Relaxed crystal structures

MgZn7O8 (P3m1), relaxed in r2SCAN:
{"group": "P3m1", "cell": {"a": 6.478, "c": 5.199}, "sites": [["Mg", "1a", 0, 0, 0], ["Zn", "1b", "1/3", "2/3", 0.4987], ["Zn", "3d", 0.5007, 0.4993, 0.998], ["Zn", "3d", 0.8332, 0.1668, 0.5005], ["O", "1a", 0, 0, 0.3792], ["O", "1b", "1/3", "2/3", 0.8799], ["O", "3d", 0.5001, 0.4999, 0.3796], ["O", "3d", 0.8342, 0.1658, 0.8809]]}
